Relaxed structures from a DFT study of interstitial H in amorphous Ga2O3

They can include metastable forms and reference structures, such as a clean host or a free molecule. Learned potentials proposed many of the starting structures, and made any amorphous part.

A periodic cell (Ga72HO108, charge +1), relaxed in HSE06:
181
Lattice="12.8654 0 0 0 12.8654 0 0 0 12.8654" pbc="T T T"
O 2.22 9.526 0.027
O 7.652 4.784 0.062
O 4.996 11.196 0.14
O 12.774 12.05 0.072
Ga 10.665 6.202 0.163
O 6.461 7.143 0.285
Ga 5.926 4.269 0.402
Ga 6.831 11.191 0.416
O 3.392 0.951 0.517
O 12.203 9.293 0.496
O 1.82 6.257 0.597
Ga 7.025 1.336 0.735
Ga 1.926 2.019 1.031
Ga 7.965 6.549 1.033
Ga 2.2 8.023 1.037
Ga 11.372 11.193 1.037
O 9.82 10.082 1.077
O 2.594 3.812 1.15
Ga 5.268 8.158 1.198
Ga 4.327 12.428 1.347
O 8.364 2.365 1.45
O 12.805 4.129 1.459
Ga 11.431 1.453 1.717
O 10.564 12.716 1.842
O 10.985 6.225 1.95
O 5.86 0.523 1.953
O 0.401 1.429 2.018
O 3.698 7.715 2.016
Ga 1.485 5.191 2.105
O 7.609 11.425 2.129
O 5.483 4.078 2.198
O 5.982 9.5 2.152
Ga 12.259 8.917 2.337
Ga 8.548 9.885 2.468
O 8.358 5.62 2.577
O 8.359 8.078 2.587
O 1.132 8.331 2.585
O 10.686 2.836 2.679
O 12.235 10.757 2.718
Ga 11.605 4.607 2.818
O 3.75 11.534 2.824
O 2.694 2.188 3.034
Ga 3.813 3.682 2.962
O 5.884 6.709 3.049
Ga 6.788 4.924 3.329
O 3.033 5.356 3.273
Ga 9.927 6.803 3.426
Ga 8.992 2.462 3.466
Ga 9.857 12.335 3.54
Ga 6.768 12.698 3.452
O 0.337 5.416 3.577
O 8.477 0.645 3.74
Ga 1.08 1.696 3.717
Ga 4.142 6.893 3.673
O 11.162 8.308 3.681
Ga 5.302 9.871 3.789
O 7.413 3.265 3.935
O 9.443 10.594 3.955
Ga 7.319 7.421 4.149
Ga 1.998 8.878 4.132
O 10.56 5.167 4.231
Ga 2.743 11.904 4.241
O 3.84 8.841 4.339
O 1.203 0.019 4.351
Ga 12.729 11.521 4.355
O 11.337 0.048 4.484
O 6.043 11.365 4.578
O 1.54 10.527 4.667
O 5.802 0.904 4.789
O 4.527 3.592 4.761
O 12.822 2.507 4.901
O 6.961 5.742 5.048
O 9.075 7.533 4.965
O 6.446 8.806 4.952
Ga 6.117 2.623 5.087
Ga 10.389 9.404 5.051
O 9.928 2.659 5.299
Ga 0.636 6.132 5.254
O 1.688 7.621 5.419
O 4.106 6.508 5.538
Ga 11.332 1.517 5.61
O 11.876 10.455 5.66
Ga 10.527 4.409 5.877
Ga 3.645 4.775 5.879
O 3.577 12.108 5.879
O 1.751 4.701 5.953
Ga 5.429 12.411 6.043
O 12.034 6.364 6.313
Ga 0.687 3.306 6.431
O 6.794 3.274 6.62
Ga 7.52 4.993 6.6
Ga 3.24 7.743 6.67
O 9.295 5.39 6.804
Ga 6.396 8.836 6.752
O 9.758 9.164 6.753
Ga 9.265 7.301 6.874
O 11.842 3.686 7.021
O 8.83 11.964 7.138
O 1.497 1.878 7.21
Ga 2.525 11.333 7.197
O 11.589 0.759 7.314
O 2.87 9.503 7.329
Ga 12.432 10.444 7.411
O 7.509 7.578 7.474
O 5.982 10.436 7.514
O 6.214 0.09 7.571
O 4.166 4.535 7.616
O 0.815 11.799 7.662
O 4.963 8.06 7.763
Ga 12.053 7.061 8.005
O 0.114 8.762 7.984
Ga 10.101 12.778 8.039
O 2.38 6.908 8.149
Ga 5.799 3.558 8.192
Ga 7.41 11.577 8.221
O 4.638 2.075 8.315
Ga 2.886 2.383 8.344
O 6.753 5.183 8.27
O 10.325 7.54 8.515
Ga 0.275 0.857 8.567
O 10.999 10.904 8.639
O 3.641 11.671 8.624
Ga 9.812 9.343 8.668
Ga 4.4 9.846 8.716
Ga 6.149 6.837 8.758
Ga 11.608 3.874 8.898
Ga 3.221 5.466 9.035
Ga 1.694 8.478 9.032
O 2.174 3.896 9.133
O 12.398 5.58 9.117
O 8.19 9.994 9.214
Ga 5.986 0.915 9.257
O 6.94 2.541 9.345
O 9.88 3.892 9.297
O 9.596 0.898 9.474
O 12.707 2.513 9.509
O 2.063 1.131 9.583
Ga 8.766 2.585 9.709
O 4.753 6.131 9.867
O 7.284 12.517 9.877
O 3.077 9.196 9.96
Ga 3.188 12.61 10.111
O 12.429 12.829 10.137
O 5.331 10.211 10.338
O 6.727 7.64 10.359
O 0.613 7.782 10.376
Ga 6.976 9.464 10.506
Ga 11.391 11.241 10.481
Ga 1.414 2.893 10.611
O 4.683 0.695 10.655
Ga 0.298 5.994 10.761
O 2.337 5.92 10.878
O 10.485 9.265 10.914
O 0.038 10.247 10.876
H 2.576 6.845 11.033
Ga 8.702 0.152 11.102
O 8.651 2.132 11.526
O 3.149 3.24 11.477
O 0.415 4.293 11.496
Ga 5.397 6.883 11.518
Ga 12.201 8.606 11.525
O 2.699 11.545 11.484
Ga 3.865 9.954 11.646
O 10.189 11.995 11.622
Ga 12.456 0.684 11.822
Ga 4.267 1.881 11.98
O 11.975 6.786 11.982
O 1.012 1.837 12.19
O 7.644 9.853 12.201
Ga 1.146 10.839 12.212
O 4.433 8.294 12.318
Ga 9.373 9.187 12.394
Ga 2.912 4.883 12.455
O 4.694 5.357 12.486
O 7.522 12.774 12.584
O 5.836 2.501 12.702
Ga 12.13 3.578 12.706
O 10.442 4.401 12.66
O 11.352 1.874 12.763
Ga 8.895 3.388 12.844
O 9.258 7.35 12.817

A periodic cell (Ga72HO108, charge +1), relaxed in r2SCAN:
181
Lattice="12.8654 0 0 0 12.8654 0 0 0 12.8654" pbc="T T T"
O 7.635 4.775 0.041
O 12.728 12.009 0.003
O 4.992 11.192 0.127
Ga 10.726 6.185 0.191
O 6.508 7.152 0.272
Ga 5.891 4.282 0.394
O 12.227 9.307 0.439
Ga 6.83 11.208 0.405
O 3.404 0.956 0.498
O 1.788 6.266 0.613
Ga 7.016 1.354 0.722
Ga 1.936 2.038 0.994
Ga 7.996 6.5 1.008
Ga 2.234 7.997 1.027
Ga 11.284 11.219 0.97
O 2.591 3.827 1.091
O 9.793 10.046 1.082
Ga 5.324 8.167 1.196
Ga 4.327 12.444 1.331
O 8.365 2.363 1.457
O 12.815 4.111 1.496
Ga 11.44 1.442 1.724
O 10.508 12.731 1.793
O 5.851 0.544 1.941
O 0.417 1.41 1.994
O 11.032 6.216 1.976
O 3.746 7.72 1.996
Ga 1.501 5.188 2.11
O 7.625 11.466 2.107
O 5.503 4.063 2.202
O 6.071 9.496 2.172
Ga 12.286 8.948 2.302
Ga 8.473 9.867 2.465
O 8.409 5.572 2.555
O 8.393 8.044 2.59
O 1.165 8.379 2.567
O 12.232 10.794 2.635
O 10.694 2.836 2.684
O 3.745 11.527 2.792
Ga 11.645 4.598 2.876
O 2.713 2.205 3.018
Ga 3.835 3.692 2.975
O 5.919 6.705 3.051
Ga 6.816 4.923 3.323
O 3.055 5.365 3.262
Ga 8.987 2.457 3.445
Ga 9.962 6.807 3.42
Ga 6.763 12.723 3.44
Ga 9.833 12.326 3.507
O 0.367 5.44 3.62
O 8.47 0.649 3.746
Ga 1.087 1.74 3.693
Ga 4.165 6.888 3.667
O 11.206 8.323 3.655
Ga 5.338 9.863 3.806
O 7.424 3.268 3.946
O 9.411 10.587 3.93
Ga 2.021 8.908 4.128
Ga 7.356 7.414 4.169
Ga 2.756 11.953 4.211
O 1.204 0.056 4.328
O 10.614 5.189 4.288
O 3.869 8.838 4.314
Ga 12.735 11.563 4.263
O 11.346 0.098 4.38
O 6.052 11.379 4.565
O 1.547 10.565 4.653
O 5.804 0.926 4.775
O 4.533 3.617 4.788
O 12.821 2.556 4.871
O 9.134 7.541 4.969
O 6.489 8.81 4.964
Ga 10.38 9.397 5.006
Ga 6.125 2.642 5.107
O 7.012 5.742 5.052
O 9.91 2.63 5.299
Ga 0.621 6.187 5.312
O 1.729 7.656 5.432
O 4.147 6.522 5.548
Ga 11.351 1.517 5.573
O 11.832 10.54 5.568
O 3.581 12.224 5.843
Ga 10.495 4.346 5.892
Ga 3.666 4.798 5.939
O 1.765 4.753 6.003
Ga 5.444 12.43 6.033
Ga 0.704 3.333 6.428
O 12.113 6.532 6.459
O 6.816 3.285 6.64
Ga 7.545 5.014 6.628
Ga 3.284 7.809 6.634
O 9.774 9.189 6.724
O 9.331 5.385 6.831
Ga 6.468 8.83 6.774
Ga 9.377 7.286 6.888
O 11.848 3.679 7.012
O 1.497 1.858 7.149
O 3.105 9.609 7.14
Ga 2.546 11.376 7.128
O 8.843 11.97 7.104
O 11.595 0.726 7.269
Ga 12.377 10.593 7.299
O 7.587 7.559 7.474
O 6.022 10.457 7.477
O 6.242 0.115 7.556
O 0.84 11.858 7.644
O 4.182 4.531 7.676
O 5.026 8.06 7.791
O 0.18 9.015 7.934
Ga 10.091 12.803 8.027
Ga 5.802 3.562 8.209
O 2.557 6.926 8.212
Ga 12.179 7.135 8.216
Ga 7.423 11.592 8.199
O 4.646 2.05 8.304
Ga 2.889 2.346 8.293
O 6.798 5.173 8.305
Ga 0.297 0.825 8.529
O 10.386 7.605 8.552
Ga 9.802 9.384 8.6
Ga 4.386 9.868 8.625
O 10.982 10.948 8.63
O 3.63 11.691 8.601
Ga 6.178 6.824 8.775
Ga 11.612 3.831 8.906
H 2.849 7.57 8.9
O 2.116 3.831 9.066
O 9.864 3.871 9.25
Ga 3.212 5.369 9.207
O 12.415 5.484 9.152
O 8.195 10.012 9.208
Ga 5.978 0.903 9.257
O 6.926 2.533 9.373
O 9.614 0.892 9.492
O 2.062 1.104 9.542
O 12.675 2.429 9.514
Ga 1.216 9.164 9.466
Ga 8.754 2.583 9.713
O 4.801 6.09 9.893
O 2.96 9.19 9.874
O 7.288 12.502 9.875
O 0.226 7.721 10.064
Ga 3.184 12.609 10.105
O 12.459 12.75 10.122
O 5.274 10.183 10.279
O 6.747 7.647 10.368
Ga 6.948 9.471 10.475
Ga 11.386 11.213 10.477
Ga 1.418 2.86 10.592
O 4.695 0.657 10.666
Ga 0.425 5.927 10.749
O 2.29 5.886 10.834
O 0.154 10.152 10.793
O 10.509 9.321 10.96
Ga 8.71 0.147 11.104
O 3.177 3.241 11.406
O 8.663 2.124 11.534
O 0.393 4.204 11.509
Ga 5.379 6.884 11.521
O 2.671 11.516 11.46
Ga 12.109 8.506 11.554
Ga 3.881 9.97 11.649
O 10.21 11.986 11.656
Ga 12.464 0.69 11.774
Ga 4.269 1.891 11.953
O 1.076 1.746 12.147
O 12.112 6.719 12.06
O 7.62 9.866 12.175
O 4.5 8.348 12.316
Ga 1.141 10.818 12.278
Ga 2.861 4.945 12.365
Ga 9.329 9.17 12.398
O 4.661 5.396 12.524
O 7.516 12.786 12.569
O 5.84 2.515 12.676
Ga 12.113 3.574 12.738
O 10.434 4.4 12.674
O 11.371 1.857 12.759
O 9.309 7.326 12.795
Ga 8.887 3.389 12.85
O 2.234 9.491 12.858

A periodic cell (Ga72HO108, charge +1), relaxed in HSE06:
181
Lattice="12.8654 0 0 0 12.8654 0 0 0 12.8654" pbc="T T T"
O 7.628 4.786 0.07
O 4.999 11.202 0.121
Ga 10.711 6.186 0.194
O 6.488 7.15 0.286
Ga 5.887 4.286 0.408
Ga 6.834 11.216 0.392
O 3.407 0.966 0.492
O 12.238 9.293 0.465
O 1.787 6.272 0.621
Ga 7.016 1.355 0.712
Ga 1.935 2.043 0.978
Ga 7.985 6.529 1.024
Ga 2.23 8.001 1.037
Ga 11.325 11.203 1.006
O 2.572 3.831 1.088
O 9.811 10.065 1.078
Ga 5.308 8.179 1.196
Ga 4.326 12.448 1.322
O 8.361 2.363 1.445
O 12.802 4.116 1.489
Ga 11.448 1.45 1.715
O 10.549 12.725 1.811
O 5.861 0.53 1.927
O 0.422 1.425 1.986
O 11.015 6.207 1.978
O 3.742 7.708 1.995
Ga 1.499 5.185 2.106
O 7.619 11.448 2.098
O 5.498 4.071 2.214
O 6.039 9.501 2.176
Ga 12.298 8.933 2.319
Ga 8.505 9.879 2.458
O 8.396 5.607 2.572
O 8.379 8.068 2.589
O 1.175 8.381 2.585
O 10.693 2.828 2.683
O 12.25 10.777 2.658
O 3.713 11.557 2.772
Ga 11.645 4.6 2.871
O 2.71 2.218 3.018
Ga 3.833 3.695 2.989
O 5.916 6.706 3.063
Ga 6.813 4.933 3.329
O 3.053 5.363 3.259
Ga 8.986 2.45 3.432
Ga 9.956 6.79 3.427
Ga 6.768 12.712 3.424
Ga 9.85 12.334 3.513
O 0.37 5.438 3.615
O 8.476 0.642 3.724
Ga 1.091 1.734 3.685
Ga 4.162 6.884 3.665
O 11.193 8.319 3.651
Ga 5.354 9.845 3.822
O 7.436 3.278 3.938
O 9.432 10.596 3.923
Ga 2.032 8.911 4.142
Ga 7.356 7.416 4.165
Ga 2.755 11.956 4.207
O 1.202 0.05 4.311
O 10.622 5.177 4.288
O 3.874 8.831 4.305
Ga 12.744 11.554 4.282
O 11.349 0.076 4.412
O 6.03 11.388 4.556
O 1.56 10.566 4.663
O 5.826 0.939 4.757
O 4.533 3.616 4.795
O 12.831 2.536 4.875
O 9.128 7.52 4.959
O 6.5 8.809 4.978
Ga 10.392 9.402 4.998
Ga 6.134 2.655 5.094
O 7.001 5.745 5.056
O 9.918 2.615 5.294
Ga 0.633 6.183 5.309
O 1.735 7.654 5.436
O 4.131 6.518 5.546
Ga 11.36 1.51 5.577
O 11.851 10.515 5.581
O 3.578 12.231 5.838
Ga 10.486 4.33 5.886
Ga 3.665 4.796 5.945
O 1.765 4.742 5.996
Ga 5.434 12.464 6.007
Ga 0.702 3.327 6.424
O 12.135 6.54 6.457
O 6.811 3.296 6.629
Ga 7.537 5.025 6.63
Ga 3.285 7.801 6.643
O 9.738 9.188 6.69
O 9.326 5.379 6.816
Ga 6.471 8.812 6.786
Ga 9.37 7.28 6.876
O 11.85 3.687 7.005
O 3.13 9.606 7.132
Ga 2.561 11.369 7.128
O 8.845 11.958 7.134
O 1.495 1.865 7.159
O 11.594 0.727 7.274
Ga 12.399 10.583 7.311
O 6.223 0.092 7.546
O 7.591 7.546 7.48
O 6.037 10.423 7.514
O 0.852 11.852 7.631
O 4.178 4.534 7.68
O 5.031 8.042 7.793
O 0.193 9.008 7.955
Ga 10.091 12.812 8.031
Ga 5.795 3.562 8.194
O 2.568 6.93 8.225
Ga 12.179 7.141 8.209
Ga 7.412 11.586 8.205
O 4.643 2.05 8.283
Ga 2.886 2.338 8.303
O 6.785 5.172 8.299
Ga 0.298 0.827 8.532
O 10.392 7.634 8.518
Ga 9.787 9.406 8.547
Ga 4.398 9.862 8.626
O 10.992 10.935 8.622
O 3.629 11.678 8.606
Ga 6.17 6.814 8.787
Ga 11.617 3.84 8.899
H 2.863 7.576 8.903
O 2.132 3.823 9.079
Ga 5.976 0.911 9.238
Ga 3.209 5.37 9.218
O 12.411 5.498 9.151
O 8.205 10.011 9.223
O 9.874 3.874 9.253
O 6.922 2.537 9.351
O 9.59 0.913 9.472
O 2.061 1.094 9.54
O 12.681 2.437 9.498
Ga 1.218 9.15 9.49
Ga 8.747 2.6 9.705
O 4.795 6.087 9.906
O 2.964 9.187 9.87
O 7.278 12.515 9.863
O 0.225 7.723 10.092
Ga 3.189 12.607 10.102
O 12.45 12.749 10.117
O 5.281 10.164 10.283
O 6.74 7.638 10.375
Ga 6.956 9.458 10.477
Ga 11.381 11.202 10.476
O 4.687 0.679 10.648
Ga 1.409 2.863 10.595
Ga 0.412 5.926 10.755
O 2.275 5.869 10.84
O 0.161 10.154 10.799
O 10.531 9.332 10.994
Ga 8.703 0.16 11.085
O 3.162 3.237 11.423
O 8.651 2.143 11.522
O 0.363 4.197 11.496
Ga 5.373 6.882 11.531
O 2.683 11.509 11.454
Ga 12.115 8.507 11.577
Ga 3.886 9.966 11.642
O 10.199 12.007 11.613
Ga 12.457 0.681 11.771
Ga 4.27 1.898 11.95
O 1.068 1.738 12.138
O 12.097 6.716 12.066
O 7.627 9.866 12.175
O 4.498 8.35 12.317
Ga 1.154 10.821 12.27
Ga 2.859 4.945 12.371
Ga 9.337 9.183 12.404
O 4.659 5.388 12.522
O 7.519 12.793 12.56
O 5.835 2.521 12.685
Ga 12.097 3.579 12.736
O 10.42 4.402 12.679
O 11.377 1.857 12.757
Ga 8.87 3.4 12.843
O 9.304 7.339 12.813
O 2.231 9.489 12.859
O 12.728 11.996 12.861

A periodic cell (Ga72HO108, charge -1), relaxed in r2SCAN:
181
Lattice="12.8654 0 0 0 12.8654 0 0 0 12.8654" pbc="T T T"
O 12.801 12.164 0.015
O 7.658 4.768 0.074
O 12.395 9.666 0.117
O 5.003 11.224 0.133
Ga 10.792 6.292 0.255
O 6.507 7.101 0.31
Ga 5.909 4.293 0.398
Ga 6.831 11.18 0.436
O 3.413 0.997 0.524
O 1.765 6.274 0.629
Ga 7.039 1.354 0.717
Ga 11.414 11.165 0.918
Ga 1.927 2.053 1.015
Ga 2.186 8.028 1.023
O 9.855 10.031 1.034
O 2.589 3.844 1.115
Ga 8.02 6.5 1.073
Ga 5.303 8.129 1.202
Ga 4.326 12.455 1.329
H 11.507 7.939 1.382
O 8.387 2.369 1.456
O 12.804 4.092 1.526
Ga 11.439 1.4 1.695
O 10.554 12.668 1.755
O 5.883 0.526 1.95
O 0.408 1.41 2.003
O 10.776 5.951 2.041
O 3.703 7.726 1.999
Ga 1.462 5.204 2.12
O 6.031 9.492 2.138
O 7.665 11.409 2.128
O 5.455 4.043 2.194
Ga 12.193 8.815 2.411
Ga 8.587 9.836 2.441
O 8.428 8.032 2.607
O 1.154 8.417 2.571
O 10.691 2.756 2.72
O 8.261 5.579 2.659
O 12.197 10.687 2.677
O 3.725 11.568 2.797
Ga 11.602 4.497 2.921
O 2.678 2.202 3.036
Ga 3.785 3.695 2.961
O 5.851 6.703 3.059
O 3.012 5.365 3.283
Ga 6.714 4.864 3.365
Ga 8.96 2.429 3.461
Ga 9.854 12.291 3.454
Ga 6.771 12.684 3.451
O 0.305 5.471 3.599
Ga 10.024 6.772 3.566
O 8.484 0.607 3.728
Ga 1.056 1.716 3.708
Ga 4.114 6.902 3.677
Ga 5.364 9.814 3.795
O 9.475 10.554 3.938
O 7.37 3.201 3.96
O 11.261 8.231 3.967
Ga 7.341 7.329 4.138
Ga 2.011 8.91 4.119
Ga 2.747 11.934 4.233
O 3.859 8.855 4.341
Ga 12.724 11.518 4.287
O 1.19 0.038 4.351
O 11.346 0.077 4.36
O 10.612 5.11 4.365
O 6.067 11.329 4.558
O 1.535 10.552 4.676
O 5.802 0.856 4.814
O 4.507 3.59 4.782
O 12.788 2.545 4.88
O 6.489 8.753 4.943
O 9.034 7.423 5.021
Ga 6.08 2.582 5.14
O 6.874 5.686 5.085
Ga 10.421 9.444 5.13
O 9.872 2.595 5.329
Ga 0.587 6.184 5.299
O 1.71 7.636 5.393
Ga 11.321 1.485 5.566
O 4.113 6.512 5.55
O 11.835 10.591 5.669
O 1.736 4.722 5.949
Ga 3.637 4.783 5.93
O 3.589 12.13 5.867
Ga 10.459 4.312 5.972
Ga 5.459 12.324 6.071
Ga 0.662 3.339 6.435
O 12.076 6.398 6.463
Ga 7.486 4.978 6.633
O 6.759 3.251 6.67
Ga 3.239 7.755 6.664
Ga 6.436 8.832 6.747
O 9.698 9.174 6.78
O 9.263 5.35 6.869
Ga 9.302 7.272 6.917
O 11.817 3.639 7.061
O 8.802 11.999 7.091
O 1.481 1.888 7.174
Ga 2.53 11.373 7.188
O 11.582 0.745 7.275
O 2.924 9.547 7.283
O 5.98 10.488 7.399
Ga 12.44 10.532 7.404
O 7.52 7.559 7.495
O 6.22 0.118 7.58
O 4.141 4.572 7.677
O 0.832 11.882 7.655
O 4.984 8.09 7.774
O 0.179 8.864 7.814
Ga 10.089 12.779 8.012
O 2.367 6.948 8.135
Ga 5.747 3.579 8.239
Ga 12.139 7.096 8.182
Ga 7.412 11.593 8.213
O 4.612 2.069 8.311
Ga 2.863 2.404 8.332
O 6.756 5.173 8.318
Ga 0.291 0.873 8.536
O 10.349 7.549 8.54
O 10.962 10.954 8.601
O 3.649 11.702 8.619
Ga 9.806 9.342 8.72
Ga 4.375 9.854 8.69
Ga 6.145 6.84 8.774
Ga 11.578 3.845 8.948
Ga 1.662 8.533 8.989
O 2.107 3.903 9.086
Ga 3.13 5.537 9.176
O 12.358 5.494 9.2
O 8.143 10 9.182
Ga 5.944 0.903 9.271
O 9.823 3.855 9.253
O 6.884 2.539 9.402
O 9.576 0.883 9.468
O 12.69 2.494 9.542
O 2.054 1.131 9.557
Ga 8.718 2.563 9.722
O 4.766 6.134 9.884
O 3.034 9.224 9.934
O 7.266 12.507 9.889
O 0.304 7.728 10
O 12.401 0.018 10.099
Ga 3.143 12.598 10.133
O 5.304 10.233 10.297
O 6.749 7.645 10.37
Ga 11.43 11.301 10.425
Ga 6.94 9.476 10.505
Ga 1.418 2.946 10.609
O 0.098 10.266 10.585
O 4.662 0.673 10.673
Ga 0.393 5.99 10.783
O 10.416 9.234 10.819
O 2.271 5.936 10.86
Ga 8.702 0.121 11.1
O 3.187 3.276 11.417
Ga 12.169 8.659 11.35
O 8.663 2.124 11.549
Ga 5.385 6.891 11.525
O 2.632 11.536 11.497
O 0.401 4.277 11.557
Ga 3.805 9.945 11.634
O 10.171 11.925 11.589
Ga 12.508 0.756 11.776
Ga 4.263 1.911 11.963
O 12.102 6.874 12.034
O 1.08 1.846 12.164
O 7.635 9.853 12.192
Ga 1.017 10.745 12.185
O 4.554 8.367 12.315
Ga 2.854 4.973 12.372
Ga 9.359 9.151 12.359
O 4.667 5.394 12.516
O 10.456 4.476 12.629
O 7.539 12.766 12.595
O 5.848 2.517 12.684
O 11.359 1.899 12.756
Ga 8.934 3.413 12.847
Ga 12.101 3.615 12.752
O 9.294 7.318 12.813
O 2.246 9.476 12.809

A periodic cell (Ga72HO108, charge -1), relaxed in HSE06:
181
Lattice="12.8654 0 0 0 12.8654 0 0 0 12.8654" pbc="T T T"
O 12.801 12.156 0.007
O 7.647 4.781 0.104
O 12.409 9.666 0.112
O 5.011 11.236 0.133
Ga 10.768 6.289 0.25
O 6.486 7.107 0.326
Ga 5.902 4.296 0.413
Ga 6.834 11.192 0.422
O 3.42 1.006 0.519
O 1.763 6.279 0.633
Ga 7.039 1.356 0.707
Ga 11.45 11.148 0.947
Ga 1.933 2.061 1.004
Ga 2.178 8.032 1.034
O 9.869 10.047 1.026
O 2.577 3.85 1.114
Ga 8.005 6.538 1.09
Ga 5.284 8.153 1.198
Ga 4.328 12.46 1.323
O 8.385 2.37 1.444
H 11.499 7.975 1.382
O 12.791 4.104 1.514
Ga 11.448 1.407 1.687
O 10.594 12.663 1.775
O 5.895 0.519 1.938
O 0.415 1.431 1.994
O 10.781 5.972 2.041
O 3.698 7.715 1.994
Ga 1.461 5.201 2.114
O 5.998 9.5 2.15
O 7.658 11.396 2.119
O 5.454 4.054 2.208
Ga 8.615 9.851 2.434
Ga 12.196 8.796 2.45
O 8.409 8.06 2.611
O 1.157 8.414 2.59
O 10.692 2.755 2.713
O 8.262 5.622 2.675
O 12.209 10.669 2.697
O 3.703 11.599 2.785
Ga 11.6 4.51 2.909
O 2.676 2.218 3.036
Ga 3.786 3.703 2.975
O 5.851 6.703 3.074
O 3.011 5.367 3.277
Ga 6.722 4.882 3.369
Ga 6.779 12.676 3.434
Ga 8.966 2.424 3.45
Ga 9.873 12.299 3.462
O 0.312 5.458 3.598
Ga 10.007 6.759 3.571
O 8.492 0.603 3.708
Ga 1.062 1.711 3.699
Ga 4.112 6.9 3.674
Ga 5.373 9.805 3.815
O 7.389 3.219 3.95
O 9.49 10.564 3.935
O 11.239 8.225 3.98
Ga 7.335 7.34 4.142
Ga 2.018 8.909 4.134
Ga 2.742 11.936 4.228
O 1.186 0.03 4.325
O 3.861 8.848 4.328
Ga 12.73 11.508 4.302
O 11.35 0.058 4.392
O 10.614 5.103 4.357
O 6.047 11.346 4.557
O 1.545 10.553 4.68
O 5.821 0.881 4.789
O 4.507 3.593 4.788
O 12.802 2.522 4.887
O 9.022 7.41 5.021
O 6.492 8.758 4.964
Ga 6.093 2.605 5.121
O 6.869 5.69 5.091
Ga 10.42 9.452 5.136
O 9.885 2.586 5.321
Ga 0.605 6.172 5.296
O 1.713 7.633 5.4
O 4.096 6.51 5.546
Ga 11.331 1.48 5.574
O 11.852 10.567 5.68
O 1.742 4.708 5.949
Ga 3.641 4.783 5.938
O 3.58 12.148 5.861
Ga 10.456 4.302 5.961
Ga 5.44 12.379 6.036
Ga 0.665 3.33 6.433
O 12.098 6.395 6.455
Ga 7.484 4.99 6.638
O 6.76 3.262 6.656
Ga 3.241 7.746 6.677
Ga 6.433 8.807 6.767
O 9.684 9.17 6.772
O 9.264 5.345 6.856
Ga 9.297 7.269 6.914
O 11.821 3.645 7.051
O 8.798 11.992 7.112
O 1.479 1.887 7.183
Ga 2.542 11.364 7.188
O 11.577 0.744 7.283
O 2.961 9.548 7.263
Ga 12.455 10.518 7.416
O 7.523 7.539 7.505
O 5.989 10.442 7.452
O 6.2 0.089 7.565
O 0.841 11.868 7.648
O 4.148 4.577 7.679
O 4.986 8.057 7.779
O 0.194 8.851 7.836
Ga 10.085 12.779 8.016
O 2.373 6.942 8.148
Ga 5.745 3.575 8.222
Ga 12.142 7.092 8.164
Ga 7.398 11.574 8.211
O 4.61 2.066 8.287
Ga 2.861 2.381 8.342
O 6.752 5.165 8.32
Ga 0.289 0.875 8.54
O 10.361 7.56 8.518
O 10.969 10.945 8.597
O 3.649 11.694 8.621
Ga 9.804 9.345 8.711
Ga 4.39 9.853 8.682
Ga 6.139 6.824 8.788
Ga 11.587 3.855 8.939
Ga 1.665 8.508 9.013
O 2.131 3.888 9.094
Ga 5.941 0.903 9.248
Ga 3.134 5.527 9.185
O 12.364 5.507 9.194
O 8.152 9.992 9.197
O 9.838 3.852 9.258
O 6.885 2.534 9.376
O 9.553 0.892 9.454
O 12.702 2.503 9.523
O 2.052 1.114 9.556
Ga 8.715 2.574 9.714
O 4.762 6.125 9.9
O 3.038 9.227 9.919
O 7.252 12.51 9.871
O 0.314 7.732 10.034
O 12.388 0.03 10.1
Ga 3.148 12.59 10.131
O 5.304 10.213 10.303
O 6.74 7.637 10.378
Ga 11.426 11.306 10.421
Ga 6.941 9.465 10.508
Ga 1.413 2.955 10.611
O 0.088 10.274 10.587
O 4.654 0.693 10.654
Ga 0.38 5.992 10.793
O 10.419 9.225 10.824
O 2.256 5.912 10.863
Ga 8.689 0.124 11.076
O 3.177 3.275 11.433
Ga 12.164 8.661 11.359
O 8.652 2.142 11.538
O 0.367 4.269 11.539
Ga 5.382 6.89 11.535
O 2.636 11.523 11.489
O 10.143 11.92 11.547
Ga 3.799 9.933 11.619
Ga 12.519 0.753 11.779
Ga 4.265 1.917 11.958
O 12.081 6.87 12.038
O 1.084 1.845 12.156
O 7.637 9.855 12.192
Ga 1.02 10.737 12.177
O 4.549 8.368 12.312
Ga 2.857 4.976 12.379
Ga 9.364 9.168 12.357
O 4.666 5.389 12.519
O 10.438 4.475 12.639
O 7.54 12.776 12.582
O 5.843 2.524 12.692
Ga 12.083 3.62 12.749
O 11.371 1.897 12.752
Ga 8.91 3.425 12.84
O 9.285 7.336 12.832
O 2.245 9.469 12.806
